Relaxed structures: Pmn21 AgCu2PS4(010) on R-3m KPrS2(0001)

2 cells of AgCu2PS4(010) on 6 of KPrS2(0001), with [100] along [10-10]; the film is strained by +2.6% and −3.9% in the plane and +1.3% along its normal. The learned potential PET-MAD placed the film on the substrate, for up to three pairs of terminations. DFT then relaxed up to 6 Å on each side of the interface, with the rest of the substrate held and the rest of the film rigid, and the same atoms of each slab alone.

The interface (12 Ag, 24 Cu, 18 K, 12 P, 18 Pr and 84 S atoms), relaxed in r2SCAN+rVV10:
168
Lattice="0 7.2872 0 -12.6218 0 0 0 0 56" pbc="T T F"
K -10.521 3.674 7.505
K -6.314 3.674 7.505
K -2.107 3.674 7.505
S -8.417 2.463 9.268
S -4.21 2.463 9.268
S -0.003 2.463 9.268
S -10.52 6.048 9.334
S -6.313 6.048 9.334
S -2.106 6.048 9.334
Pr -10.522 1.196 10.827
Pr -6.314 1.196 10.827
Pr -2.107 1.196 10.827
Pr -8.42 4.875 10.91
Pr -4.213 4.875 10.91
Pr -0.006 4.875 10.91
S -8.416 0.03 12.44
S -4.209 0.03 12.44
S -0.002 0.03 12.44
S -10.52 3.614 12.444
S -6.313 3.614 12.444
S -2.105 3.614 12.444
K -8.414 2.429 14.511
K -4.207 2.429 14.511
K 0 2.429 14.511
K -10.518 6.073 14.511
K -6.311 6.073 14.511
K -2.104 6.073 14.511
S -10.518 1.214 16.613
S -6.311 1.214 16.613
S -2.104 1.214 16.613
S -8.414 4.858 16.613
S -4.207 4.858 16.613
S 0 4.858 16.613
Pr -8.414 0 18.16
Pr -4.207 0 18.16
Pr 0 0 18.16
Pr -10.518 3.644 18.16
Pr -6.311 3.644 18.16
Pr -2.104 3.644 18.16
S -8.414 2.429 19.707
S -4.207 2.429 19.707
S 0 2.429 19.707
S -10.518 6.073 19.707
S -6.311 6.073 19.707
S -2.104 6.073 19.707
K -10.518 1.214 21.809
K -6.311 1.214 21.809
K -2.104 1.214 21.809
K -8.414 4.858 21.809
K -4.207 4.858 21.809
K 0 4.858 21.809
S -10.518 3.668 23.883
S -6.312 3.665 23.886
S -2.102 3.669 23.883
S -12.62 7.265 23.897
S -8.415 7.26 23.899
S -4.207 7.257 23.898
Pr -12.62 2.411 25.411
Pr -8.419 2.408 25.414
Pr -4.203 2.406 25.409
Pr -10.518 6.097 25.49
Pr -6.312 6.089 25.487
Pr -2.1 6.097 25.487
S -6.308 1.226 26.942
S -10.521 1.243 26.973
S -2.102 1.239 26.957
S -12.615 4.833 26.998
S -8.429 4.827 27.007
S -4.194 4.827 27.009
K -6.316 3.599 28.738
K -10.549 3.615 28.831
K -2.059 3.613 28.798
S -12.584 1.903 31.409
S -12.589 5.202 31.426
S -6.274 1.887 31.505
S -6.271 5.229 31.528
S -2.815 3.546 31.998
S -9.122 3.55 31.964
Cu -10.502 1.846 32.191
Cu -4.178 1.834 32.22
Cu -10.504 5.25 32.205
Cu -4.169 5.26 32.223
P -0.713 3.547 32.387
P -7.034 3.552 32.432
Ag -0.805 7.204 32.722
Ag -7.174 7.209 32.814
S -9.655 7.193 32.899
S -3.3 7.193 32.908
Ag -10.303 3.544 34.401
Ag -4.016 3.545 34.436
S -0.229 3.542 34.434
S -6.569 3.544 34.478
P -10.254 7.19 34.894
P -3.918 7.189 34.898
S -12.32 7.187 35.03
S -5.984 7.187 35.065
Cu -7.184 1.737 35.705
Cu -0.857 1.755 35.698
Cu -7.183 5.349 35.707
Cu -0.855 5.329 35.699
S -9.46 1.582 35.822
S -3.131 1.584 35.828
S -9.459 5.509 35.82
S -3.13 5.507 35.826
S -12.6 1.903 37.822
S -6.289 1.903 37.822
S -12.601 5.186 37.824
S -6.29 5.186 37.824
Cu -10.313 1.7 37.947
Cu -4.003 1.7 37.947
Cu -10.321 5.389 37.942
Cu -4.01 5.389 37.942
S -9.187 3.545 38.623
S -2.877 3.545 38.623
P -7.116 3.544 38.786
P -0.805 3.544 38.786
Ag -7.204 7.187 39.085
Ag -0.893 7.187 39.085
S -9.707 7.186 39.188
S -3.397 7.186 39.188
S -6.555 3.543 40.784
S -0.244 3.543 40.784
Ag -10.364 3.541 40.88
Ag -4.053 3.541 40.88
P -10.269 7.184 41.185
P -3.958 7.184 41.185
S -12.341 7.187 41.345
S -6.03 7.187 41.345
Cu -7.162 1.741 42.026
Cu -0.851 1.741 42.026
Cu -7.16 5.346 42.024
Cu -0.849 5.346 42.024
S -9.445 1.538 42.147
S -3.134 1.538 42.147
S -9.444 5.542 42.145
S -3.133 5.542 42.145
S -12.582 1.866 44.13
S -6.271 1.866 44.13
S -12.583 5.223 44.132
S -6.273 5.223 44.132
Cu -10.301 1.671 44.292
Cu -3.99 1.671 44.292
Cu -10.305 5.414 44.292
Cu -3.994 5.414 44.292
S -9.125 3.543 44.848
S -2.814 3.543 44.848
P -7.068 3.543 45.047
P -0.757 3.543 45.047
S -9.7 7.188 45.56
Ag -7.137 7.186 45.565
S -3.39 7.188 45.56
Ag -0.826 7.186 45.565
S -6.469 3.54 47.034
S -0.158 3.54 47.034
Ag -10.261 3.541 47.123
Ag -3.95 3.541 47.123
P -10.208 7.184 47.615
P -3.897 7.184 47.615
Cu -7.341 1.611 47.734
Cu -1.03 1.611 47.734
Cu -7.344 5.466 47.73
Cu -1.034 5.466 47.73
S -12.278 7.181 48.045
S -5.967 7.181 48.045
S -9.419 1.56 48.507
S -3.108 1.56 48.507
S -9.42 5.521 48.509
S -3.109 5.521 48.509

The strained slab of Pmn21 AgCu2PS4(010) alone (12 Ag, 24 Cu, 12 P and 48 S atoms), relaxed in r2SCAN+rVV10:
96
Lattice="0 7.2872 0 -12.6218 0 0 0 0 30.24" pbc="T T F"
S -12.569 1.874 6.61
S -6.258 1.872 6.61
S -12.569 5.211 6.612
S -6.258 5.209 6.612
S -9.112 3.54 7.092
S -2.801 3.541 7.092
Cu -10.482 1.839 7.364
Cu -4.17 1.839 7.365
Cu -10.48 5.242 7.364
Cu -4.17 5.242 7.364
P -7.026 3.54 7.514
P -0.715 3.542 7.514
Ag -7.119 7.185 7.941
Ag -0.808 7.187 7.943
S -9.617 7.184 8.056
S -3.306 7.184 8.056
Ag -10.288 3.541 9.546
Ag -3.978 3.541 9.547
S -6.537 3.541 9.566
S -0.226 3.541 9.566
P -10.228 7.185 10.038
P -3.917 7.185 10.038
S -12.284 7.184 10.219
S -5.974 7.184 10.218
Cu -7.158 1.762 10.825
Cu -0.848 1.762 10.825
Cu -7.157 5.319 10.827
Cu -0.847 5.319 10.826
S -9.436 1.576 10.963
S -3.126 1.576 10.963
S -9.436 5.506 10.962
S -3.125 5.506 10.962
S -12.593 1.9 12.957
S -6.282 1.9 12.957
S -12.594 5.182 12.959
S -6.283 5.182 12.959
Cu -10.306 1.696 13.082
Cu -3.996 1.696 13.082
Cu -10.314 5.385 13.077
Cu -4.003 5.385 13.077
S -9.18 3.542 13.758
S -2.869 3.542 13.758
P -7.109 3.54 13.921
P -0.798 3.54 13.921
Ag -7.197 7.184 14.22
Ag -0.886 7.184 14.22
S -9.7 7.183 14.323
S -3.39 7.183 14.323
S -6.548 3.539 15.919
S -0.237 3.539 15.919
Ag -10.357 3.538 16.015
Ag -4.046 3.538 16.015
P -10.262 7.18 16.32
P -3.951 7.18 16.32
S -12.334 7.183 16.48
S -6.023 7.183 16.48
Cu -7.155 1.737 17.161
Cu -0.844 1.737 17.161
Cu -7.152 5.343 17.159
Cu -0.842 5.343 17.159
S -9.438 1.535 17.282
S -3.127 1.535 17.282
S -9.437 5.538 17.28
S -3.126 5.538 17.28
S -12.575 1.862 19.265
S -6.264 1.862 19.265
S -12.576 5.219 19.267
S -6.266 5.219 19.267
Cu -10.294 1.667 19.427
Cu -3.983 1.667 19.427
Cu -10.298 5.411 19.427
Cu -3.987 5.411 19.427
S -9.118 3.539 19.983
S -2.807 3.539 19.983
P -7.061 3.539 20.182
P -0.75 3.539 20.182
S -9.694 7.185 20.695
Ag -7.13 7.182 20.7
S -3.383 7.185 20.695
Ag -0.819 7.182 20.7
S -6.462 3.537 22.169
S -0.151 3.537 22.169
Ag -10.254 3.538 22.258
Ag -3.943 3.538 22.258
P -10.201 7.18 22.75
P -3.89 7.18 22.75
Cu -7.334 1.607 22.869
Cu -1.023 1.607 22.869
Cu -7.337 5.463 22.865
Cu -1.027 5.463 22.865
S -12.271 7.178 23.18
S -5.96 7.178 23.18
S -9.412 1.556 23.642
S -3.101 1.556 23.642
S -9.413 5.517 23.644
S -3.102 5.517 23.644
